Relaxed structures from a DFT study of one Ti atom on free-standing monolayer 1T-PtSe2 with two Se vacancies, one in each face and as close as they can be

They can include metastable forms and reference structures, such as a clean host or a free molecule. Learned potentials proposed many of the starting structures, and made any amorphous part.

A slab (Pt16Se30Ti), relaxed in r2SCAN+rVV10:
47
Lattice="14.737 0 0 -7.3685 12.7626 0 0 0 17" pbc="T T F"
Se 1.145 2.837 6.932
Se 4.863 2.804 7.103
Se 12.003 2.547 7.234
Se 2.822 5.89 7.224
Se 8.264 9.029 7.244
Se -2.794 9.064 7.218
Se 0.912 9.051 7.235
Se -4.816 12.302 7.248
Se -0.947 12.252 7.249
Se 8.359 2.641 7.3
Se -0.905 5.829 7.255
Se 10.232 5.795 7.31
Se 6.527 5.892 7.269
Se 4.656 9.11 7.332
Se 2.816 12.195 7.332
Pt 13.357 0.535 7.958
Pt 2.771 1.681 8.448
Pt 0.991 4.822 8.538
Pt -0.943 7.989 8.549
Pt -2.87 11.215 8.511
Pt 6.466 1.61 8.586
Pt -2.681 4.705 8.631
Pt 4.672 4.822 8.556
Pt 8.349 4.787 8.604
Pt -4.615 7.996 8.56
Pt 2.771 7.993 8.573
Pt 6.486 8.014 8.636
Pt 0.894 11.164 8.585
Pt 8.09 11.341 8.62
Pt 10.156 1.565 8.656
Pt 4.596 11.124 8.777
Ti 0.278 1.817 8.903
Se 4.498 0.589 9.81
Se -4.727 10.186 9.81
Se 6.484 3.743 9.901
Se 2.829 3.75 9.865
Se -2.762 6.908 9.882
Se 0.915 6.923 9.872
Se 4.615 6.94 9.925
Se 8.328 6.921 9.928
Se -1.006 10.124 9.857
Se 8.273 0.507 9.95
Se 10.183 3.696 9.951
Se 2.657 10.055 9.956
Se 6.47 10.136 10.013
Se 11.949 0.488 10.054
Se -0.753 3.792 10.068

A slab (Pt16Se30Ti, net moment 2 μB), relaxed in r2SCAN+rVV10:
47
Lattice="14.737 0 0 -7.3685 12.7626 0 0 0 17" pbc="T T F"
Se 11.805 2.805 6.964
Se 0.855 2.555 7.236
Se 4.675 2.731 7.218
Se 8.293 2.713 7.25
Se 2.731 5.824 7.242
Se -0.923 5.876 7.209
Se 10.106 5.895 7.23
Se -2.764 9.076 7.206
Se 0.929 9.084 7.207
Se -4.662 12.27 7.238
Se -0.905 12.28 7.222
Se 2.843 12.284 7.248
Se 6.433 5.908 7.259
Se 8.265 9.087 7.259
Se 4.648 9.159 7.28
Pt 6.45 12.556 7.348
Ti 13.471 1.872 8.45
Pt 2.742 1.58 8.52
Pt -2.774 4.822 8.529
Pt -4.612 8.031 8.55
Pt -0.913 8.013 8.533
Pt 2.774 8.001 8.522
Pt -2.768 11.207 8.523
Pt 0.954 11.212 8.536
Pt 6.452 1.63 8.576
Pt 10.175 1.659 8.552
Pt 0.878 4.771 8.558
Pt 4.575 4.796 8.589
Pt 8.271 4.84 8.579
Pt 6.457 8.068 8.613
Pt -6.425 11.268 8.607
Pt 4.636 11.253 8.653
Se 4.563 0.565 9.849
Se -2.758 6.937 9.848
Se 0.931 6.931 9.841
Se 8.345 0.582 9.863
Se 2.711 3.681 9.878
Se 6.436 3.761 9.908
Se 10.128 3.779 9.882
Se 4.592 6.954 9.887
Se 8.293 6.969 9.905
Se -0.905 10.143 9.854
Se 2.747 10.105 9.885
Se -4.591 10.163 9.865
Se 6.494 10.224 9.945
Se 11.961 0.575 10.036
Se -0.967 3.845 10.025

A slab (Pt16Se30Ti, net moment 2 μB), relaxed in r2SCAN+rVV10:
47
Lattice="14.737 0 0 -7.3685 12.7626 0 0 0 17" pbc="T T F"
Se 0.9 2.609 7.092
Se -0.931 5.844 7.117
Se 2.785 5.834 7.107
Se 10.102 5.835 7.141
Se -2.776 9.038 7.117
Se 0.919 9.041 7.128
Se -4.661 12.241 7.093
Se -0.926 12.262 7.107
Se 11.993 2.633 7.184
Se 4.625 2.673 7.159
Se 8.305 2.666 7.193
Se 6.459 5.863 7.193
Se 4.637 9.09 7.178
Se 8.274 9.075 7.184
Se 2.821 12.237 7.177
Ti 6.394 12.202 7.348
Pt -0.861 1.544 8.446
Pt 2.728 1.578 8.383
Pt 0.915 4.771 8.418
Pt -0.929 7.974 8.449
Pt -6.463 11.25 8.449
Pt -2.781 11.173 8.418
Pt 6.427 1.594 8.489
Pt 10.166 1.594 8.519
Pt -2.752 4.777 8.467
Pt 4.592 4.773 8.489
Pt 8.29 4.789 8.519
Pt -4.61 7.994 8.467
Pt 2.754 7.972 8.454
Pt 6.462 8.011 8.519
Pt 0.91 11.165 8.454
Pt 4.596 11.164 8.571
Se 0.92 6.889 9.747
Se -0.945 10.118 9.747
Se 4.528 0.522 9.758
Se 8.287 0.524 9.796
Se 12.069 0.537 9.833
Se 2.714 3.665 9.758
Se 6.436 3.718 9.841
Se 10.151 3.728 9.83
Se -2.773 6.91 9.762
Se 4.595 6.918 9.796
Se 8.301 6.931 9.829
Se 6.498 10.187 9.834
Se -0.893 3.857 9.872
Se 2.571 9.995 9.908
Se -4.476 10.064 9.873

A slab (Pt16Se30Ti, net moment 2 μB), relaxed in r2SCAN+rVV10:
47
Lattice="14.737 0 0 -7.3685 12.7626 0 0 0 17" pbc="T T F"
Se 11.831 2.723 7.127
Se 4.784 2.792 7.092
Se 8.248 8.93 7.127
Se 0.857 2.601 7.166
Se -0.947 5.856 7.17
Se 2.76 5.869 7.204
Se 10.128 5.877 7.237
Se -2.796 9.06 7.17
Se 0.919 9.069 7.159
Se 4.641 9.123 7.241
Se -4.714 12.25 7.166
Se -0.932 12.263 7.204
Se 2.827 12.266 7.241
Se 8.3 2.669 7.253
Se 6.435 5.898 7.253
Pt 2.76 1.624 8.428
Pt 6.445 1.622 8.546
Pt 0.893 4.776 8.481
Pt 4.602 4.816 8.546
Pt 11.965 4.793 8.533
Pt -0.936 7.998 8.48
Pt 2.763 8.015 8.51
Pt 10.107 8.011 8.532
Pt -2.812 11.193 8.48
Pt 0.928 11.193 8.51
Pt 13.818 1.538 8.553
Pt 10.136 1.614 8.582
Pt 8.284 4.813 8.55
Pt 6.44 8.016 8.582
Pt 4.627 11.21 8.617
Pt 8.215 11.243 8.553
Ti 0.962 0.585 9.652
Se 4.534 0.55 9.822
Se -0.92 3.714 9.816
Se 2.717 3.697 9.822
Se 0.896 6.924 9.806
Se -0.95 10.122 9.806
Se 2.729 10.114 9.841
Se -4.638 10.154 9.816
Se 8.281 0.525 9.893
Se 12.016 0.546 9.908
Se 6.436 3.746 9.872
Se 10.13 3.749 9.883
Se 8.286 6.944 9.882
Se -2.747 6.953 9.858
Se 4.569 6.954 9.893
Se 6.455 10.178 9.908

A slab (Pt16Se30Ti, net moment 2 μB), relaxed in r2SCAN+rVV10:
47
Lattice="14.737 0 0 -7.3685 12.7626 0 0 0 17" pbc="T T F"
Se 11.685 2.861 6.649
Se 7.942 2.861 6.892
Se 4.627 2.699 7.13
Se -0.901 5.858 7.052
Se 2.752 5.86 7.141
Se 6.389 5.944 7.129
Se 10.078 5.952 7.084
Se -2.782 9.052 7.086
Se 0.955 9.06 7.104
Se 3.002 12.169 7.103
Se -4.714 12.254 7.11
Se -0.909 12.261 7.097
Se 0.896 2.549 7.175
Se 8.259 9.084 7.184
Se 4.65 9.146 7.257
Ti 12.347 0.885 8.048
Pt 10.02 1.695 8.142
Pt 11.954 4.768 8.281
Pt 2.778 1.591 8.381
Pt 6.421 1.619 8.446
Pt 0.891 4.747 8.409
Pt 8.241 4.842 8.392
Pt -0.913 7.987 8.394
Pt -2.799 11.189 8.39
Pt 0.978 11.204 8.406
Pt 4.583 4.798 8.467
Pt -4.61 8.026 8.472
Pt 2.768 7.996 8.473
Pt 6.469 8.019 8.547
Pt -6.534 11.319 8.494
Pt 4.802 11.136 8.713
Pt -0.152 1.227 8.959
Se 8.388 0.618 9.648
Se -0.956 3.58 9.64
Se 10.097 3.695 9.576
Se -2.733 6.854 9.7
Se 0.893 6.891 9.736
Se -0.885 10.145 9.689
Se -4.641 10.206 9.733
Se 4.562 0.516 9.764
Se 2.722 3.675 9.765
Se 6.444 3.75 9.766
Se 4.595 6.918 9.817
Se 8.321 6.917 9.815
Se 2.669 10.077 9.86
Se 6.606 10.095 9.943
Se 12.713 0.253 10.351
